Relaxed point defects in Ca2Pd9As3 (C2/c)

Each is one defect in a periodic cell, named by the atoms that it adds and removes. Nearby atoms may have rearranged, and its site needn't be the most stable one. Unless it was free, the lattice is the bulk crystal's, which may come from another functional.

One interstitial H atom (As12Ca8HPd36), relaxed in r2SCAN with the lattice free:
57
Lattice="0.0051 -7.7374 -0.0018 -6.7478 -11.6016 0.0009 -4.6533 -0.0013 -18.007" pbc="T T T"
As -8.024 -9.641 -17.997
As -5.841 -5.875 -17.985
Pd -10.245 -16.141 -17.718
Pd -8.083 -12.247 -17.38
Pd -5.788 -8.252 -17.272
Ca -10.19 -10.885 -15.781
Pd -4.323 -2.423 -15.791
Pd -7.209 -10.163 -15.709
Ca -8.1 -7.029 -15.72
Pd -5.766 -4.865 -15.748
Pd -5.752 -8.246 -14.229
Pd -10.205 -16.111 -14.105
Pd -8.03 -12.281 -13.796
As -8.061 -9.547 -13.492
As -5.691 -5.873 -13.508
As -3.506 -1.911 -13.503
Pd -5.731 -10.89 -13.235
Pd -3.536 -7.034 -12.9
Pd -7.99 -14.913 -12.777
Pd -6.548 -12.993 -11.298
Pd -7.97 -10.546 -11.251
Ca -5.646 -8.407 -11.303
Pd -9.411 -12.986 -11.228
Ca -3.567 -4.526 -11.216
Pd -7.966 -14.929 -9.717
Pd -5.673 -10.917 -9.596
Pd -3.482 -7.003 -9.319
As -7.922 -17.304 -8.995
As -5.705 -13.507 -9.026
As -3.5 -2.025 -9.023
Pd -7.951 -12.29 -8.703
Pd -5.746 -8.39 -8.42
Pd -3.47 -4.383 -8.241
Ca -7.856 -14.794 -6.776
Pd -2.027 -6.322 -6.768
Ca -5.809 -10.911 -6.717
Pd -3.451 -8.808 -6.731
Pd -4.894 -6.307 -6.698
H -5.38 -8.206 -6.532
Pd -3.452 -4.359 -5.223
Pd -7.882 -12.272 -5.104
Pd -5.661 -8.397 -4.754
As -5.702 -13.37 -4.457
As -1.178 -5.789 -4.483
As -3.312 -9.751 -4.445
Pd -3.364 -6.989 -4.151
Pd -1.19 -3.196 -3.887
Pd -5.687 -11.016 -3.754
Ca -3.316 -12.241 -2.263
Pd -4.218 -9.12 -2.264
Pd -7.093 -16.856 -2.193
Pd -5.65 -14.422 -2.245
Ca -1.227 -8.408 -2.205
Pd -5.649 -11.041 -0.711
Pd -3.334 -7.023 -0.604
Pd -1.149 -3.157 -0.253
As -5.57 -13.414 -0.005

One interstitial B atom (As18BCa12Pd54), relaxed in r2SCAN with the lattice free:
85
Lattice="-4.4073 -0.0307 8.9989 6.7171 -11.6296 0.0319 18.1501 -23.2636 18.0957" pbc="T T T"
Pd 4.206 -6.306 2.315
Pd 5.663 -12.2 3.818
Pd 1.182 -4.572 3.967
Pd 3.443 -8.473 4.266
As 7.876 -13.592 4.522
As 5.685 -9.803 4.455
As 3.37 -5.704 4.555
Ca 5.643 -12.452 6.713
Pd 4.93 -9.219 6.698
Pd 8.666 -13.01 6.805
Pd 3.48 -6.775 6.771
Ca 1.157 -4.618 6.818
Pd 2.044 -9.177 6.912
Pd 7.591 -10.76 8.299
Pd 10.195 -14.892 8.392
Pd 3.471 -11.11 8.382
Pd -1.029 -3.309 8.381
Pd 12.45 -18.745 8.517
Pd 1.176 -7.01 8.731
As 10.239 -17.325 9.027
As 7.846 -13.828 8.964
As -3.24 -1.88 9.004
As 5.514 -9.624 9.057
Pd 3.398 -8.42 9.386
Pd 5.696 -12.416 9.624
Pd 7.978 -16.074 9.842
B 14.92 -22.96 10.246
Pd 13.357 -21.937 11.205
Pd 9.44 -17.956 11.287
Ca 5.52 -14.934 11.297
Ca 10.384 -14.863 11.3
Ca 3.57 -11.019 11.314
Pd 1.267 -8.762 11.27
Ca 12.422 -18.704 11.374
Pd 7.925 -13.02 11.354
Pd 14.73 -19.958 12.847
Pd 7.976 -15.959 12.775
Pd 10.289 -20.08 12.913
Pd 16.997 -23.973 12.985
Pd 19.201 -27.886 13.318
Pd 5.623 -12.278 13.281
As 12.444 -21.272 13.519
As 10.243 -17.431 13.571
As 8.074 -13.676 13.74
Pd 1.297 -7.008 13.741
Pd 14.722 -22.608 13.818
Pd 5.726 -14.946 14.235
Pd 10.232 -14.86 14.181
Pd 12.52 -18.902 14.306
Pd 3.359 -10.885 14.298
Ca 14.885 -20.132 15.797
Ca 10.139 -19.871 15.771
Ca 8.065 -16.223 15.754
Pd 7.096 -12.96 15.823
Ca 16.886 -23.937 15.883
Pd 12.438 -22.113 15.856
Pd 11.094 -16.933 15.857
Pd 12.583 -18.856 17.315
Pd 14.762 -22.644 17.591
Pd 16.973 -26.442 17.784
As 21.485 -29.101 18.095
As 14.758 -25.237 18.065
As 12.701 -21.167 18.124
As 10.221 -17.579 18.07
As 23.68 -33.09 18.169
Pd 12.219 -23.791 18.308
Pd 19.245 -27.862 18.356
Pd 8.012 -16.218 18.623
Pd 21.546 -31.682 18.737
Pd 17.05 -23.827 18.81
Pd 10.363 -19.963 18.755
Ca 19.37 -30.308 20.316
Pd 17.028 -28.186 20.338
Pd 18.462 -25.768 20.308
Pd 15.602 -25.735 20.361
Ca 14.757 -22.601 20.423
Pd 11.819 -21.839 20.37
As 17.134 -29.238 22.561
As 14.748 -25.152 22.595
As 12.617 -21.369 22.738
Pd 17.053 -26.478 22.863
Pd 19.29 -30.4 23.195
Pd 14.81 -22.765 23.31
Pd 16.3 -28.613 24.772
Pd 14.82 -26.163 24.855

One interstitial Cl atom (As18Ca12ClPd54), relaxed in r2SCAN with the lattice free:
85
Lattice="-4.5565 -0.0725 9.265 6.8545 -11.2477 0.0411 18.4198 -22.5729 18.5668" pbc="T T T"
Pd 5.755 -8.644 2.337
Pd 0.35 -2.445 2.355
Pd 5.758 -11.749 3.88
Pd 1.188 -4.437 4.098
Pd 3.46 -8.286 4.45
As 3.392 -5.697 4.553
As 8.027 -13.184 4.711
As 5.806 -9.438 4.7
Pd 10.256 -14.689 5.528
Ca 5.931 -11.958 6.919
Pd 4.852 -8.845 6.89
Pd 8.928 -12.592 7.003
Pd 3.393 -6.373 6.969
Ca 0.968 -4.45 7.026
Pd 10.236 -14.703 8.495
Pd 3.504 -10.903 8.462
Pd -1.075 -3.208 8.777
Pd 12.667 -18.199 8.862
Pd 8.043 -10.565 9.002
As 5.738 -9.466 9.105
Pd 1.201 -6.779 9.073
As 7.995 -13.194 9.194
As 1.191 -9.456 9.242
As 10.452 -16.959 9.407
As -3.329 -1.951 9.382
Pd 3.47 -8.304 9.461
Pd 5.747 -11.952 9.842
Pd 8.056 -15.446 10.189
Pd 13.424 -21.021 11.438
Pd 8.075 -12.422 11.523
Ca 3.664 -10.677 11.525
Pd 9.5 -17.467 11.604
Ca 10.493 -14.375 11.558
Pd -0.236 -6.21 11.574
Ca 12.516 -18.078 11.742
Ca 5.621 -14.411 11.739
Pd 8.043 -15.546 13.11
Pd 10.375 -19.477 13.324
Pd 17.22 -23.145 13.486
Pd 14.857 -21.721 13.574
As 12.518 -20.743 13.779
Pd 5.791 -12.137 13.833
Pd 19.506 -27.071 13.861
As 10.356 -16.951 13.941
As 8.116 -13.248 13.885
Pd 1.199 -6.89 14.04
Pd 3.439 -10.736 14.42
Pd 10.293 -14.448 14.46
Pd 12.686 -18.486 14.746
Cl 15.036 -21.829 15.983
Ca 10.072 -19.326 16.232
Ca 15.2 -19.237 16.176
Ca 8.204 -15.848 16.166
Pd 12.186 -21.117 16.301
Pd 11.247 -16.418 16.269
Pd 7.236 -13.062 16.276
Ca 17.203 -23.338 16.45
Pd 12.691 -18.48 17.676
Pd 17.252 -25.617 18.479
Pd 15.101 -22.1 18.488
As 10.312 -16.962 18.478
As 21.845 -28.213 18.575
As 12.914 -20.761 18.623
As 14.931 -24.542 18.688
Pd 19.567 -27.097 18.774
Pd 12.651 -23.387 18.784
Pd 21.897 -30.701 19.109
Pd 8.057 -15.744 19.101
Pd 10.458 -19.257 19.312
Pd 17.452 -23.017 19.483
Pd 11.854 -21.247 20.719
Ca 19.764 -29.449 20.77
Pd 17.349 -27.511 20.9
Pd 15.857 -25.019 20.971
Ca 14.869 -21.981 21.149
Pd 10.473 -19.145 22.186
As 12.752 -20.703 23.034
As 14.84 -24.544 23.178
As 17.325 -28.212 23.297
Pd 17.275 -25.649 23.429
Pd 19.563 -29.497 23.724
Pd 15.022 -22.257 24.068
Pd 20.425 -31.504 25.512
Pd 16.404 -27.739 25.539
Pd 15.068 -25.228 25.558

One interstitial F atom (As18Ca12FPd54), relaxed in r2SCAN with the lattice free:
85
Lattice="-4.5579 -0.068 9.2053 6.8334 -11.2151 0.0241 18.3679 -22.4784 18.4082" pbc="T T T"
As 1.135 -1.865 0.031
Pd 5.724 -8.621 2.288
Pd 4.305 -6.112 2.31
Pd 5.692 -11.645 3.781
Pd 1.168 -4.376 4.072
Pd 3.438 -8.202 4.413
As 3.373 -5.618 4.525
As 5.809 -9.345 4.664
As 7.901 -13.144 4.789
Pd 10.238 -14.615 5.556
Ca 5.801 -11.918 6.747
Pd 4.85 -8.859 6.884
Pd 1.97 -8.838 6.927
Pd 3.396 -6.352 6.905
Ca 0.955 -4.413 7.016
Pd 8.851 -12.569 7.051
Pd 10.248 -14.564 8.446
Pd 3.32 -10.835 8.38
Pd 12.618 -18.086 8.676
Pd -1.183 -3.175 8.722
Pd 8.09 -10.441 8.995
Pd 1.153 -6.766 9.015
As 7.818 -13.094 9.167
As 5.764 -9.333 9.165
As -1.139 -5.65 9.229
As 10.372 -16.855 9.303
Pd 3.458 -8.242 9.404
Pd 5.696 -11.771 9.45
Pd 7.995 -15.361 10.09
Ca 3.633 -10.646 11.427
Pd 13.535 -20.972 11.462
Pd 9.437 -17.387 11.512
Ca 10.533 -14.41 11.489
Pd 8.354 -12.475 11.468
Ca 12.458 -18.073 11.587
Ca 5.555 -14.319 11.645
F 5.148 -12.199 11.766
Pd 7.986 -15.373 13.016
Pd 17.257 -23.068 13.287
Pd 10.347 -19.392 13.277
Pd 19.442 -26.951 13.652
As 12.538 -20.643 13.726
As 10.318 -16.881 13.815
Pd 14.907 -21.708 13.894
As 8.123 -13.086 13.904
Pd 5.788 -12.041 14.027
Pd 1.191 -6.795 13.964
Pd 10.285 -14.359 14.377
Pd 3.408 -10.688 14.354
Pd 12.639 -18.358 14.614
Ca 15.077 -19.398 16.001
Ca 8.173 -15.697 16.019
Pd 20.893 -27.583 16.128
Pd 12.601 -21.347 16.138
Pd 11.194 -16.376 16.112
Ca 17.032 -23.122 16.18
Ca 10.172 -19.416 16.176
Pd 7.229 -12.728 16.216
Pd 12.641 -18.357 17.544
Pd 14.949 -21.853 17.872
Pd 17.182 -25.496 18.215
As 23.993 -31.829 18.336
As 10.235 -16.867 18.31
As 14.922 -24.348 18.521
As 12.726 -20.614 18.483
Pd 19.458 -26.998 18.642
Pd 12.646 -23.234 18.694
Pd 21.759 -30.565 18.934
Pd 8.01 -15.645 18.899
Pd 17.212 -22.902 19.242
Pd 10.42 -19.114 19.226
Ca 19.685 -29.305 20.654
Pd 17.205 -27.423 20.729
Pd 18.628 -24.907 20.712
Pd 11.824 -21.15 20.694
Pd 15.786 -24.925 20.767
Ca 14.796 -21.829 20.784
Pd 10.4 -19.157 22.159
As 14.849 -24.378 22.964
As 12.674 -20.628 23.006
As 17.275 -28.118 23.114
Pd 17.181 -25.544 23.22
Pd 19.473 -29.338 23.568
Pd 14.934 -22.064 23.807
Pd 14.884 -25.18 25.307

One interstitial C atom (As18CCa12Pd54), relaxed in r2SCAN with the lattice free:
85
Lattice="-4.3951 0.0162 9.0109 6.7044 11.7003 0.0163 -18.0468 -23.4211 -18.0564" pbc="T T T"
Ca -14.768 -18.704 -15.673
Pd -13.879 -14.184 -15.735
Pd -12.42 -12.266 -14.266
Pd -16.904 -20.176 -14.088
Pd -14.688 -16.303 -13.781
As -19.054 -21.598 -13.604
As -16.903 -17.564 -13.516
Pd -12.393 -14.921 -13.275
Pd -10.193 -11.065 -12.969
Pd -7.973 -7.269 -12.772
Ca -12.323 -12.569 -11.386
Pd -14.631 -14.589 -11.288
Pd -6.516 -5.348 -11.305
Pd -16.093 -17.02 -11.236
Ca -10.261 -8.504 -11.244
Pd -14.629 -11.162 -9.742
Pd -7.99 -7.261 -9.692
Pd -19.096 -18.815 -9.61
Pd -5.654 -3.282 -9.592
As -12.323 -10.206 -9.546
Pd -16.856 -14.894 -9.336
Pd -10.051 -11.085 -9.27
As -16.922 -17.663 -9.014
As -14.575 -13.578 -9.036
As -7.883 -9.637 -9.03
Pd -14.606 -16.333 -8.705
Pd -12.409 -12.45 -8.408
Pd -10.262 -8.393 -8.316
C -12.428 -8.947 -8.15
Pd -16.848 -16.614 -6.773
Pd -15.388 -14.171 -6.8
Ca -14.487 -10.961 -6.82
Pd -8.697 -10.278 -6.797
Ca -7.883 -7.142 -6.786
Pd -3.411 -1.048 -6.764
Pd -11.577 -10.28 -6.681
Ca -5.73 -3.24 -6.712
Pd -10.12 -8.373 -5.155
Pd -7.84 -4.6 -5.131
Pd -12.332 -12.441 -4.82
As -14.56 -13.655 -4.516
As -12.422 -9.634 -4.469
As -10.064 -5.964 -4.521
As -5.697 -5.749 -4.483
As -3.358 -2.04 -4.507
As -1.165 1.946 -4.484
Pd -3.366 0.684 -4.18
Pd -7.903 -7.122 -3.898
Pd -5.645 -3.366 -3.773
Pd -12.302 -10.682 -2.257
Ca -10.018 -8.469 -2.252
Pd -4.17 -1.437 -2.263
Ca 3.393 7.109 -2.274
Ca -7.956 -4.587 -2.229
Pd -7.032 -1.428 -2.209
Ca -1.217 -0.677 -2.245
Pd -0.36 2.492 -2.186
Pd 1.039 4.98 -2.203
Pd -5.612 -3.354 -0.718
Pd -3.308 0.707 -0.609
Pd -1.125 4.578 -0.241
As -10.092 -5.885 -0.022
As -7.885 -2.086 0.007
As -3.313 -1.951 0.005
As -1.149 1.85 0.044
As 1.169 5.973 0.041
Pd -5.497 -0.75 0.368
Pd 1.18 3.187 0.41
Pd -10.134 -8.469 0.626
Pd 3.323 7.16 0.599
Pd -7.836 -4.469 0.719
Pd -1.099 -0.553 0.698
Ca -5.489 -3.234 2.233
Pd -9.289 -6.334 2.284
Ca -3.407 0.7 2.27
Pd -1.13 2.915 2.266
Pd 0.303 5.351 2.262
Pd -7.806 -4.398 3.775
Pd -5.52 -0.684 3.858
Pd -3.37 3.218 4.144
As 3.33 9.877 4.539
Pd -1.115 4.688 4.786
Pd 1.102 8.509 5.143
Pd -3.335 0.579 5.188
Pd -1.937 2.616 6.574

One interstitial Fe atom (As18Ca12FePd54, net moment 3.2 μB), relaxed in r2SCAN with the lattice free:
85
Lattice="-4.3662 -0.0854 9.0582 6.6286 -11.5943 0.0857 17.9874 -23.2365 18.3489" pbc="T T T"
Pd 4.116 -6.273 2.364
Pd 5.59 -12.148 3.853
Pd 1.241 -4.587 3.91
Pd 3.354 -8.424 4.436
As 7.813 -13.526 4.538
As 5.649 -9.74 4.594
As 3.35 -5.718 4.65
Ca 5.568 -12.564 6.711
Pd 8.596 -12.979 6.89
Pd 4.894 -9.24 6.875
Pd 3.434 -6.771 6.892
Ca 1.165 -4.547 6.851
Pd 1.973 -9.187 6.951
Pd 7.24 -10.595 7.852
Pd 3.409 -11.124 8.416
Pd -1.012 -3.294 8.515
Pd 10.101 -14.77 8.594
Pd 12.32 -18.696 8.681
Pd 1.17 -7.053 8.788
As -3.154 -1.898 9.033
As 7.771 -13.74 9.131
As -1.029 -5.877 9.094
As 10.144 -17.264 9.183
As 5.573 -9.615 9.338
Pd 3.392 -8.475 9.443
Pd 5.728 -12.251 9.626
Pd 7.87 -16.059 9.926
Ca 3.545 -11.03 11.348
Pd 9.304 -17.977 11.408
Pd 7.984 -12.766 11.431
Pd 1.235 -8.785 11.389
Ca 12.339 -18.652 11.535
Ca 5.575 -14.774 11.468
Pd 13.221 -21.896 11.566
Ca 10.246 -15.119 11.587
Pd 7.864 -16.053 13.024
Pd 10.203 -20.062 13.056
Pd 14.643 -19.941 13.071
Pd 16.88 -23.935 13.239
Pd 5.69 -12.344 13.383
Pd 19.012 -27.795 13.618
As 12.303 -21.241 13.739
As 10.148 -17.452 13.74
As 7.993 -13.664 13.74
Pd 1.285 -7.109 13.861
Pd 14.607 -22.56 14.096
Pd 3.417 -10.969 14.24
Pd 5.654 -14.963 14.408
Pd 10.094 -14.843 14.423
Pd 12.432 -18.852 14.455
Ca 10.05 -19.786 15.892
Ca 7.957 -16.252 15.944
Pd 7.076 -13.009 15.913
Pd 12.313 -22.139 16.048
Ca 14.721 -20.131 16.011
Ca 16.751 -23.875 16.131
Pd 10.992 -16.927 16.071
Pd 12.426 -18.845 17.553
Pd 14.568 -22.653 17.854
Pd 16.904 -26.429 18.036
As 14.724 -25.29 18.141
Fe 11.279 -23.292 18.311
As 12.526 -21.165 18.348
As 10.152 -17.641 18.296
As 23.45 -33.007 18.446
Pd 19.126 -27.852 18.691
Pd 7.976 -16.209 18.798
Pd 10.195 -20.134 18.885
Pd 21.309 -31.611 18.964
Pd 16.888 -23.78 19.063
Pd 13.057 -24.31 19.627
Pd 18.324 -25.718 20.528
Ca 19.131 -30.358 20.628
Pd 16.862 -28.134 20.587
Pd 15.403 -25.664 20.604
Pd 11.701 -21.926 20.589
Ca 14.728 -22.341 20.768
As 16.946 -29.187 22.829
As 14.648 -25.164 22.885
As 12.483 -21.378 22.941
Pd 16.943 -26.481 23.044
Pd 19.056 -30.318 23.57
Pd 14.706 -22.757 23.626
Pd 16.18 -28.632 25.115
Pd 14.695 -26.205 25.148
